Relaxed structures from a DFT study of these cases:
- bis(cyclopentadienyl)ruthenium adsorbed on a full inhibitor layer of pyridine (bound by pyridine → C5H4N* + ½ H2; 4.5 per nm²) on bare TiN(100)
- the reaction RuCp2 → C10H9Ru* + H* (by C-H scission, with the H going to the surface's N; RuCp2 = bis(cyclopentadienyl)ruthenium) at a full inhibitor layer of pyridine (bound by pyridine → C5H4N* + ½ H2; 4.5 per nm²) on bare TiN(100)
- the reaction RuCp2 → C10H9Ru* + H* (by C-H scission, on the surface's metal atoms; RuCp2 = bis(cyclopentadienyl)ruthenium) at a full inhibitor layer of pyridine (bound by pyridine → C5H4N* + ½ H2; 4.5 per nm²) on bare TiN(100)
- the reaction [C5H4N]* + RuCp2 → C5H5* + [C5H4N]Ru(C5H5)* (RuCp2 = bis(cyclopentadienyl)ruthenium) at a full inhibitor layer of pyridine (bound by pyridine → C5H4N* + ½ H2; 4.5 per nm²) on bare TiN(100)
- bis(cyclopentadienyl)ruthenium adsorbed on a full inhibitor layer of pyridine (bound by pyridine → C5H4N* + ½ H2; 4.5 per nm²), less one molecule per cell, on bare TiN(100)
- the reaction RuCp2 → C10H9Ru* + H* (by C-H scission, with the H going to the surface's N; RuCp2 = bis(cyclopentadienyl)ruthenium) at a full inhibitor layer of pyridine (bound by pyridine → C5H4N* + ½ H2; 4.5 per nm²), less one molecule per cell, on bare TiN(100)
- the reaction RuCp2 → C10H9Ru* + H* (by C-H scission, on the surface's metal atoms; RuCp2 = bis(cyclopentadienyl)ruthenium) at a full inhibitor layer of pyridine (bound by pyridine → C5H4N* + ½ H2; 4.5 per nm²), less one molecule per cell, on bare TiN(100)
- the reaction [C5H4N]* + RuCp2 → C5H5* + [C5H4N]Ru(C5H5)* (RuCp2 = bis(cyclopentadienyl)ruthenium) at a full inhibitor layer of pyridine (bound by pyridine → C5H4N* + ½ H2; 4.5 per nm²), less one molecule per cell, on bare TiN(100)

They can include metastable forms and reference structures, such as a clean host or a free molecule. Learned potentials proposed many of the starting structures, and made any amorphous part.

A slab (C50H42N88RuTi80), relaxed in r2SCAN+rVV10 with the first 80 atoms held:
261
Lattice="13.3585 0 0 0 13.3585 0 0 0 30" pbc="T T F"
N 0 0 6
N 6.679 0 6
Ti 4.676 0.668 6
Ti 11.355 0.668 6
N 2.672 1.336 6
N 9.351 1.336 6
Ti 0.668 2.004 6
Ti 7.347 2.004 6
N 5.343 2.672 6
N 12.023 2.672 6
Ti 3.34 3.34 6
Ti 10.019 3.34 6
N 1.336 4.008 6
N 8.015 4.008 6
Ti 6.011 4.676 6
Ti 12.691 4.676 6
N 4.008 5.343 6
N 10.687 5.343 6
Ti 2.004 6.011 6
Ti 8.683 6.011 6
N 0 6.679 6
N 6.679 6.679 6
Ti 4.676 7.347 6
Ti 11.355 7.347 6
N 2.672 8.015 6
N 9.351 8.015 6
Ti 0.668 8.683 6
Ti 7.347 8.683 6
N 5.343 9.351 6
N 12.023 9.351 6
Ti 3.34 10.019 6
Ti 10.019 10.019 6
N 1.336 10.687 6
N 8.015 10.687 6
Ti 6.011 11.355 6
Ti 12.691 11.355 6
N 4.008 12.023 6
N 10.687 12.023 6
Ti 2.004 12.691 6
Ti 8.683 12.691 6
Ti 0 0 8.112
Ti 6.679 0 8.112
N 4.676 0.668 8.112
N 11.355 0.668 8.112
Ti 2.672 1.336 8.112
Ti 9.351 1.336 8.112
N 0.668 2.004 8.112
N 7.347 2.004 8.112
Ti 5.343 2.672 8.112
Ti 12.023 2.672 8.112
N 3.34 3.34 8.112
N 10.019 3.34 8.112
Ti 1.336 4.008 8.112
Ti 8.015 4.008 8.112
N 6.011 4.676 8.112
N 12.691 4.676 8.112
Ti 4.008 5.343 8.112
Ti 10.687 5.343 8.112
N 2.004 6.011 8.112
N 8.683 6.011 8.112
Ti 0 6.679 8.112
Ti 6.679 6.679 8.112
N 4.676 7.347 8.112
N 11.355 7.347 8.112
Ti 2.672 8.015 8.112
Ti 9.351 8.015 8.112
N 0.668 8.683 8.112
N 7.347 8.683 8.112
Ti 5.343 9.351 8.112
Ti 12.023 9.351 8.112
N 3.34 10.019 8.112
N 10.019 10.019 8.112
Ti 1.336 10.687 8.112
Ti 8.015 10.687 8.112
N 6.011 11.355 8.112
N 12.691 11.355 8.112
Ti 4.008 12.023 8.112
Ti 10.687 12.023 8.112
N 2.004 12.691 8.112
N 8.683 12.691 8.112
Ti 4.676 0.654 10.237
Ti 11.371 0.675 10.222
N 9.349 1.337 10.249
Ti 7.328 2.001 10.227
N 5.336 2.666 10.243
N 12.028 2.681 10.245
Ti 10.023 3.352 10.231
N 8.023 4.014 10.24
Ti 6.031 4.667 10.221
Ti 12.713 4.669 10.227
N 4.002 5.328 10.248
N 10.69 5.358 10.249
Ti 1.976 6.007 10.225
Ti 8.66 6.038 10.224
N 6.673 6.677 10.242
N 13.355 6.683 10.241
Ti 4.682 7.34 10.23
Ti 11.367 7.374 10.246
N 2.675 8.007 10.247
Ti 0.674 8.68 10.23
Ti 7.361 8.684 10.24
Ti 3.317 10.02 10.232
Ti 10.009 10.038 10.242
N 1.332 10.686 10.241
Ti 12.687 11.348 10.235
N 4.007 12.016 10.247
N 10.682 12.033 10.242
Ti 1.994 12.698 10.25
Ti 8.67 12.672 10.238
N 6.681 0.001 10.26
N 2.67 1.321 10.265
Ti 0.665 1.994 10.252
Ti 3.327 3.3 10.252
N 1.339 3.994 10.254
N 9.358 8.028 10.251
N 5.341 9.354 10.256
N 12.02 9.357 10.259
N 8.011 10.684 10.265
Ti 6.026 11.373 10.252
N 13.356 13.356 10.26
N 4.686 0.663 12.233
Ti 9.358 1.357 12.235
Ti 4 5.327 12.23
Ti 10.694 5.365 12.234
N 0.672 8.677 12.22
Ti 5.332 9.339 12.245
N 12.676 11.373 12.231
N 11.339 0.73 12.259
N 0.682 1.957 12.317
N 7.388 2.042 12.267
Ti 8.032 4.029 12.342
N 5.982 4.643 12.275
N 12.685 4.725 12.27
N 2.023 5.96 12.27
N 8.716 6.041 12.276
N 7.304 8.651 12.279
N 10.046 10.042 12.324
N 1.965 12.654 12.311
Ti 6.696 0.028 12.447
Ti 5.335 2.668 12.352
Ti 12.011 2.705 12.411
N 3.336 3.325 12.444
N 10.024 3.361 12.414
Ti 1.342 3.976 12.374
Ti 0.011 6.696 12.419
Ti 6.656 6.655 12.408
N 4.67 7.327 12.408
N 11.359 7.354 12.432
Ti 2.683 7.992 12.356
Ti 9.347 8.028 12.363
Ti 12.026 9.374 12.387
N 3.34 10.007 12.411
Ti 1.349 10.67 12.414
N 6.012 11.347 12.429
Ti 4.015 11.999 12.351
Ti 10.659 12.038 12.401
N 8.677 12.707 12.415
Ti 13.32 13.347 12.398
Ti 2.677 1.289 12.462
Ti 7.996 10.674 12.451
N 5.726 2.103 14.408
C 12.713 3.18 14.449
N 0.638 3.673 14.444
N 7.778 4.734 14.409
C 0.814 7.058 14.449
N 2.091 7.557 14.406
N 8.943 8.611 14.433
N 12.704 9.794 14.418
C 0.608 10.315 14.436
N 3.781 12.608 14.391
C 11.248 12.578 14.422
C 3.13 0.451 14.504
C 6.461 0.945 14.481
C 6.996 5.865 14.455
C 8.262 9.807 14.493
N 12.515 13.095 14.477
H 4.815 11.04 15.24
H 4.828 3.714 15.331
H 8.918 3.319 15.38
H 9.769 6.978 15.387
H 3.822 8.111 15.381
H 10.996 9.291 15.439
C 5.433 2.825 15.492
C 8.294 4.197 15.517
H 2.281 4.352 15.49
C 2.815 7.724 15.518
C 9.246 7.92 15.536
C 12.007 9.648 15.547
C 4.275 11.961 15.451
H 9.485 12.153 15.542
C 13.026 0.136 15.644
H 0.681 0.513 15.617
C 1.27 3.962 15.583
C 10.487 12.558 15.592
C 6.993 0.623 15.736
H 11.054 2.689 15.711
C 12.068 3.073 15.683
C 6.622 6.327 15.72
C 0.261 6.825 15.709
C 1.173 10.604 15.679
H 2.176 11.003 15.719
C 2.95 0.937 15.804
H 12.599 6.459 15.775
H 5.971 7.193 15.793
C 7.846 10.229 15.762
H 7.248 11.132 15.841
H 7.635 13.113 15.821
H 2.444 1.885 15.943
C 4.122 12.426 16.743
C 12.316 0.093 16.833
C 5.888 2.489 16.753
C 0.68 3.804 16.828
C 8.017 4.693 16.781
C 2.316 7.443 16.778
C 8.932 8.368 16.808
C 12.522 9.949 16.792
C 11.006 12.999 16.802
C 3.422 0.255 16.917
C 6.72 1.384 16.866
C 12.719 3.378 16.874
C 7.119 5.746 16.882
C 0.997 7.015 16.87
C 8.199 9.542 16.92
C 0.466 10.423 16.858
H 5.322 9.39 17.364
H 5.632 3.105 17.604
H 4.554 11.884 17.575
H 12.787 0.435 17.746
H 1.237 4.051 17.723
H 8.45 4.221 17.654
H 2.935 7.589 17.654
H 9.226 7.786 17.673
H 11.904 9.825 17.673
H 10.405 12.972 17.707
H 7.148 1.121 17.828
H 12.21 3.266 17.826
H 0.552 6.819 17.841
H 0.914 10.673 17.815
H 3.271 0.665 17.912
H 6.823 6.124 17.855
H 7.884 9.904 17.893
H 7.363 12.226 18.311
C 5.072 9.228 18.403
H 3.152 10.348 18.645
H 6.759 7.948 19.128
C 3.926 9.741 19.086
C 5.831 8.456 19.337
C 7.052 12.109 19.338
H 5.182 13.335 19.434
C 5.89 12.691 19.934
Ru 5.738 10.514 20.028
H 8.643 10.793 20.206
C 7.726 11.347 20.341
C 3.977 9.286 20.439
C 5.154 8.492 20.595
H 3.251 9.501 21.206
C 5.845 12.284 21.302
H 5.475 8.003 21.501
C 6.979 11.454 21.554
H 5.089 12.561 22.02
H 7.232 10.993 22.496

A slab (C50H42N88RuTi80), relaxed in r2SCAN+rVV10 with the first 80 atoms held:
261
Lattice="13.3585 0 0 0 13.3585 0 0 0 30" pbc="T T F"
N 0 0 6
N 6.679 0 6
Ti 4.676 0.668 6
Ti 11.355 0.668 6
N 2.672 1.336 6
N 9.351 1.336 6
Ti 0.668 2.004 6
Ti 7.347 2.004 6
N 5.343 2.672 6
N 12.023 2.672 6
Ti 3.34 3.34 6
Ti 10.019 3.34 6
N 1.336 4.008 6
N 8.015 4.008 6
Ti 6.011 4.676 6
Ti 12.691 4.676 6
N 4.008 5.343 6
N 10.687 5.343 6
Ti 2.004 6.011 6
Ti 8.683 6.011 6
N 0 6.679 6
N 6.679 6.679 6
Ti 4.676 7.347 6
Ti 11.355 7.347 6
N 2.672 8.015 6
N 9.351 8.015 6
Ti 0.668 8.683 6
Ti 7.347 8.683 6
N 5.343 9.351 6
N 12.023 9.351 6
Ti 3.34 10.019 6
Ti 10.019 10.019 6
N 1.336 10.687 6
N 8.015 10.687 6
Ti 6.011 11.355 6
Ti 12.691 11.355 6
N 4.008 12.023 6
N 10.687 12.023 6
Ti 2.004 12.691 6
Ti 8.683 12.691 6
Ti 0 0 8.112
Ti 6.679 0 8.112
N 4.676 0.668 8.112
N 11.355 0.668 8.112
Ti 2.672 1.336 8.112
Ti 9.351 1.336 8.112
N 0.668 2.004 8.112
N 7.347 2.004 8.112
Ti 5.343 2.672 8.112
Ti 12.023 2.672 8.112
N 3.34 3.34 8.112
N 10.019 3.34 8.112
Ti 1.336 4.008 8.112
Ti 8.015 4.008 8.112
N 6.011 4.676 8.112
N 12.691 4.676 8.112
Ti 4.008 5.343 8.112
Ti 10.687 5.343 8.112
N 2.004 6.011 8.112
N 8.683 6.011 8.112
Ti 0 6.679 8.112
Ti 6.679 6.679 8.112
N 4.676 7.347 8.112
N 11.355 7.347 8.112
Ti 2.672 8.015 8.112
Ti 9.351 8.015 8.112
N 0.668 8.683 8.112
N 7.347 8.683 8.112
Ti 5.343 9.351 8.112
Ti 12.023 9.351 8.112
N 3.34 10.019 8.112
N 10.019 10.019 8.112
Ti 1.336 10.687 8.112
Ti 8.015 10.687 8.112
N 6.011 11.355 8.112
N 12.691 11.355 8.112
Ti 4.008 12.023 8.112
Ti 10.687 12.023 8.112
N 2.004 12.691 8.112
N 8.683 12.691 8.112
Ti 4.676 0.654 10.236
Ti 11.37 0.674 10.221
N 9.349 1.338 10.249
Ti 7.329 2.001 10.226
N 5.336 2.666 10.243
N 12.028 2.68 10.246
Ti 10.024 3.352 10.233
N 8.023 4.014 10.241
Ti 6.031 4.667 10.22
Ti 12.713 4.67 10.226
N 4.003 5.328 10.248
N 10.69 5.358 10.25
Ti 1.977 6.007 10.224
Ti 8.661 6.039 10.223
N 6.674 6.677 10.243
N 13.356 6.683 10.243
Ti 4.682 7.34 10.232
Ti 11.367 7.372 10.248
N 2.675 8.007 10.247
Ti 0.674 8.68 10.228
Ti 7.36 8.684 10.239
Ti 3.318 10.02 10.232
Ti 10.01 10.038 10.241
N 1.331 10.686 10.242
Ti 12.688 11.349 10.234
N 4.007 12.016 10.247
N 10.683 12.033 10.243
Ti 1.995 12.697 10.249
Ti 8.67 12.673 10.24
N 6.681 0.001 10.261
N 2.67 1.321 10.266
Ti 0.665 1.994 10.251
Ti 3.327 3.301 10.253
N 1.339 3.994 10.255
N 9.358 8.027 10.252
N 5.341 9.354 10.257
N 12.02 9.357 10.259
N 8.012 10.685 10.266
Ti 6.026 11.372 10.254
N 13.356 13.356 10.261
N 4.685 0.663 12.232
Ti 9.357 1.357 12.236
Ti 4 5.326 12.23
Ti 10.695 5.365 12.234
N 0.672 8.677 12.219
Ti 5.333 9.338 12.245
N 12.676 11.373 12.231
N 11.338 0.731 12.258
N 0.682 1.956 12.317
N 7.388 2.042 12.267
Ti 8.032 4.031 12.342
N 5.982 4.643 12.275
N 12.685 4.726 12.269
N 2.022 5.959 12.27
N 8.716 6.042 12.277
N 7.303 8.651 12.277
N 10.046 10.043 12.323
N 1.963 12.654 12.312
Ti 6.695 0.029 12.449
Ti 5.336 2.668 12.351
Ti 12.012 2.704 12.411
N 3.336 3.324 12.444
N 10.025 3.361 12.416
Ti 1.341 3.976 12.374
Ti 0.012 6.697 12.422
Ti 6.656 6.654 12.409
N 4.67 7.327 12.408
N 11.36 7.355 12.432
Ti 2.683 7.992 12.354
Ti 9.347 8.028 12.362
Ti 12.026 9.374 12.386
N 3.339 10.006 12.409
Ti 1.346 10.67 12.415
N 6.012 11.348 12.429
Ti 4.014 11.999 12.35
Ti 10.659 12.039 12.401
N 8.677 12.707 12.415
Ti 13.322 13.347 12.398
Ti 2.677 1.288 12.465
Ti 7.997 10.675 12.451
N 5.722 2.106 14.407
C 12.713 3.18 14.45
N 0.639 3.672 14.445
N 7.777 4.734 14.411
N 2.098 7.558 14.406
N 8.941 8.611 14.432
N 12.7 9.79 14.418
C 0.605 10.31 14.438
N 3.78 12.601 14.392
C 11.249 12.581 14.421
C 3.132 0.445 14.509
C 6.457 0.948 14.483
C 6.993 5.863 14.457
C 0.82 7.06 14.452
C 8.26 9.806 14.491
N 12.516 13.097 14.477
H 4.809 11.026 15.235
H 4.821 3.719 15.324
H 8.919 3.32 15.381
H 9.764 6.977 15.389
H 3.832 8.112 15.372
H 10.991 9.287 15.436
C 4.272 11.948 15.45
C 5.426 2.831 15.489
C 8.293 4.196 15.519
H 2.285 4.347 15.489
C 2.826 7.724 15.514
C 9.241 7.919 15.536
C 12.002 9.642 15.546
H 9.486 12.154 15.543
C 13.029 0.137 15.643
H 0.684 0.513 15.616
C 1.273 3.958 15.583
C 10.488 12.56 15.592
C 6.985 0.628 15.74
H 11.055 2.69 15.713
C 12.07 3.073 15.684
C 6.616 6.322 15.722
C 0.273 6.825 15.715
C 1.169 10.595 15.682
H 2.174 10.991 15.724
C 2.955 0.927 15.81
H 12.611 6.459 15.785
H 5.963 7.188 15.795
C 7.84 10.229 15.757
H 7.243 11.133 15.834
H 7.627 13.119 15.829
H 2.453 1.877 15.953
C 4.119 12.407 16.744
C 12.319 0.093 16.833
C 5.877 2.496 16.751
C 0.684 3.8 16.828
C 8.013 4.69 16.783
C 2.332 7.442 16.776
C 8.921 8.367 16.807
C 12.518 9.939 16.792
C 11.009 13 16.802
C 3.423 0.239 16.922
C 6.709 1.392 16.868
C 12.723 3.377 16.875
C 7.112 5.74 16.884
C 1.014 7.014 16.873
C 8.186 9.54 16.916
C 0.462 10.411 16.86
H 5.286 9.377 17.388
H 5.618 3.112 17.602
H 2.955 7.589 17.65
H 4.547 11.86 17.575
H 12.791 0.433 17.746
H 1.242 4.045 17.723
H 8.445 4.217 17.656
H 9.21 7.785 17.673
H 11.899 9.812 17.673
H 10.408 12.973 17.708
H 7.134 1.13 17.832
H 12.213 3.264 17.827
H 0.574 6.816 17.845
H 0.912 10.655 17.818
H 3.273 0.646 17.918
H 6.812 6.115 17.856
H 7.865 9.9 17.888
H 7.34 12.225 18.259
C 5.062 9.222 18.433
H 3.149 10.345 18.719
H 6.768 7.947 19.124
C 3.934 9.739 19.143
C 7.06 12.114 19.296
C 5.846 8.457 19.353
H 5.19 13.336 19.44
C 5.914 12.697 19.922
Ru 5.769 10.521 20.032
H 8.679 10.806 20.125
C 7.765 11.359 20.283
C 4.021 9.295 20.497
C 5.202 8.501 20.628
H 3.315 9.517 21.283
C 5.91 12.297 21.294
H 5.547 8.019 21.53
C 7.054 11.471 21.517
H 5.175 12.576 22.033
H 7.334 11.014 22.454

A slab (C45H38N87RuTi80), relaxed in r2SCAN+rVV10 with the first 80 atoms held:
251
Lattice="13.3585 0 0 0 13.3585 0 0 0 30" pbc="T T F"
N 0 0 6
N 6.679 0 6
Ti 4.676 0.668 6
Ti 11.355 0.668 6
N 2.672 1.336 6
N 9.351 1.336 6
Ti 0.668 2.004 6
Ti 7.347 2.004 6
N 5.343 2.672 6
N 12.023 2.672 6
Ti 3.34 3.34 6
Ti 10.019 3.34 6
N 1.336 4.008 6
N 8.015 4.008 6
Ti 6.011 4.676 6
Ti 12.691 4.676 6
N 4.008 5.343 6
N 10.687 5.343 6
Ti 2.004 6.011 6
Ti 8.683 6.011 6
N 0 6.679 6
N 6.679 6.679 6
Ti 4.676 7.347 6
Ti 11.355 7.347 6
N 2.672 8.015 6
N 9.351 8.015 6
Ti 0.668 8.683 6
Ti 7.347 8.683 6
N 5.343 9.351 6
N 12.023 9.351 6
Ti 3.34 10.019 6
Ti 10.019 10.019 6
N 1.336 10.687 6
N 8.015 10.687 6
Ti 6.011 11.355 6
Ti 12.691 11.355 6
N 4.008 12.023 6
N 10.687 12.023 6
Ti 2.004 12.691 6
Ti 8.683 12.691 6
Ti 0 0 8.112
Ti 6.679 0 8.112
N 4.676 0.668 8.112
N 11.355 0.668 8.112
Ti 2.672 1.336 8.112
Ti 9.351 1.336 8.112
N 0.668 2.004 8.112
N 7.347 2.004 8.112
Ti 5.343 2.672 8.112
Ti 12.023 2.672 8.112
N 3.34 3.34 8.112
N 10.019 3.34 8.112
Ti 1.336 4.008 8.112
Ti 8.015 4.008 8.112
N 6.011 4.676 8.112
N 12.691 4.676 8.112
Ti 4.008 5.343 8.112
Ti 10.687 5.343 8.112
N 2.004 6.011 8.112
N 8.683 6.011 8.112
Ti 0 6.679 8.112
Ti 6.679 6.679 8.112
N 4.676 7.347 8.112
N 11.355 7.347 8.112
Ti 2.672 8.015 8.112
Ti 9.351 8.015 8.112
N 0.668 8.683 8.112
N 7.347 8.683 8.112
Ti 5.343 9.351 8.112
Ti 12.023 9.351 8.112
N 3.34 10.019 8.112
N 10.019 10.019 8.112
Ti 1.336 10.687 8.112
Ti 8.015 10.687 8.112
N 6.011 11.355 8.112
N 12.691 11.355 8.112
Ti 4.008 12.023 8.112
Ti 10.687 12.023 8.112
N 2.004 12.691 8.112
N 8.683 12.691 8.112
Ti 4.681 0.658 10.239
Ti 11.37 0.673 10.229
Ti 7.329 2.003 10.228
Ti 10.025 3.349 10.235
N 8.023 4.012 10.243
Ti 6.03 4.668 10.229
Ti 12.717 4.672 10.228
N 10.688 5.348 10.249
Ti 1.98 6.011 10.237
Ti 8.657 6.036 10.223
N 6.671 6.676 10.246
N 13.354 6.677 10.242
Ti 4.674 7.338 10.238
Ti 11.355 7.346 10.235
N 2.677 8.008 10.247
N 9.353 8.026 10.25
Ti 0.682 8.647 10.206
Ti 7.353 8.678 10.242
N 12.016 9.354 10.238
Ti 3.345 10.013 10.231
Ti 9.986 10.043 10.223
N 1.334 10.69 10.233
Ti 6.026 11.374 10.248
Ti 12.667 11.376 10.215
N 10.681 12.033 10.245
Ti 2.007 12.727 10.232
Ti 8.681 12.673 10.241
N 6.684 0.001 10.255
N 13.356 0 10.253
N 2.673 1.332 10.259
N 9.351 1.336 10.253
Ti 0.658 1.993 10.255
N 5.338 2.669 10.254
N 12.027 2.678 10.252
Ti 3.329 3.304 10.257
N 1.34 3.996 10.259
N 4.001 5.329 10.258
N 5.345 9.352 10.258
N 8.004 10.684 10.26
N 4.009 12.018 10.251
N 4.689 0.661 12.238
Ti 9.359 1.348 12.24
Ti 3.998 5.331 12.245
Ti 10.694 5.36 12.236
N 0.649 8.723 12.243
Ti 12.019 9.35 12.216
Ti 1.343 10.683 12.204
N 11.342 0.706 12.298
N 0.685 1.961 12.317
N 7.393 2.042 12.262
Ti 8.034 4.028 12.35
N 5.984 4.644 12.29
N 12.679 4.719 12.279
N 2.015 5.98 12.32
N 8.72 6.043 12.268
N 7.307 8.648 12.287
Ti 5.328 9.341 12.25
N 10.046 10.042 12.293
N 12.707 11.316 12.265
N 1.962 12.66 12.294
Ti 6.693 0.009 12.43
Ti 2.681 1.308 12.446
Ti 5.348 2.665 12.375
Ti 12.016 2.686 12.422
N 3.338 3.329 12.446
N 10.025 3.354 12.415
Ti 1.33 3.986 12.38
Ti 0.012 6.692 12.411
Ti 6.661 6.661 12.416
N 4.669 7.332 12.417
N 11.354 7.358 12.41
Ti 2.666 8.004 12.358
Ti 9.354 8.036 12.364
N 3.328 10.015 12.402
Ti 7.993 10.677 12.438
N 6.009 11.347 12.429
Ti 4.004 12.007 12.36
Ti 10.675 12.019 12.413
N 8.683 12.7 12.416
Ti 13.328 13.341 12.381
C 6.512 0.882 14.448
N 5.802 2.058 14.44
N 0.61 3.714 14.441
N 7.822 4.757 14.413
N 1.916 7.85 14.432
N 9.049 8.718 14.444
N 3.683 12.627 14.417
C 3.133 0.522 14.483
C 12.743 3.096 14.468
C 7.06 5.902 14.456
C 0.67 7.274 14.453
C 8.253 9.838 14.474
C 11.424 12.299 14.456
N 12.648 12.912 14.455
H 8.983 3.357 15.383
H 2.171 4.608 15.442
H 3.384 8.944 15.383
H 4.481 10.976 15.357
H 0.905 0.26 15.512
H 5.043 3.68 15.47
C 8.374 4.248 15.516
H 10.087 7.251 15.451
C 2.386 8.528 15.489
C 4.031 11.952 15.518
C 5.611 2.757 15.563
C 1.21 4.114 15.565
C 13.283 7.395 15.632
C 9.462 8.131 15.57
C 13.312 13.114 15.597
C 7.106 0.493 15.653
C 12.163 2.866 15.72
C 6.761 6.426 15.715
H 12.307 6.923 15.681
C 7.753 10.231 15.723
H 9.929 11.404 15.698
C 10.895 11.891 15.684
H 7.739 12.972 15.662
C 2.988 1.082 15.759
H 2.578 2.081 15.845
H 11.211 2.345 15.769
H 6.13 7.307 15.783
H 7.049 11.055 15.767
C 1.644 8.725 16.64
H 3.093 6.205 16.745
C 0.382 8.144 16.709
C 6.915 1.218 16.823
C 6.127 2.361 16.785
C 0.659 3.916 16.82
C 8.166 4.797 16.772
C 9.09 8.579 16.828
C 3.861 12.463 16.791
C 12.829 12.707 16.83
C 3.337 0.388 16.908
C 12.789 3.268 16.895
C 7.307 5.882 16.874
C 8.175 9.621 16.9
C 11.592 12.078 16.872
H 2.044 9.32 17.451
H 8.633 4.351 17.641
C 3.665 6.036 17.644
H 13.118 8.289 17.586
H 5.955 2.969 17.662
H 1.187 4.265 17.698
H 9.462 8.077 17.712
H 4.157 11.882 17.656
H 0.061 12.885 17.721
H 7.38 0.9 17.751
H 7.076 6.313 17.842
H 11.173 11.735 17.814
H 3.211 0.843 17.886
H 12.326 3.079 17.859
H 3.628 3.81 17.885
H 7.804 9.961 17.862
H 4.239 8.114 18.241
C 3.945 4.776 18.253
C 4.27 7.054 18.442
H 0.031 6.143 18.722
C 4.724 5.014 19.428
C 4.924 6.424 19.545
Ru 2.794 5.998 19.647
C 0.618 6.145 19.628
H 1.049 8.318 19.953
H 0.746 3.969 20.149
H 5.095 4.261 20.107
H 5.474 6.924 20.328
C 1.161 7.295 20.277
C 1.003 4.992 20.379
C 1.881 6.854 21.429
C 1.784 5.43 21.492
H 2.407 7.484 22.129
H 2.222 4.797 22.248
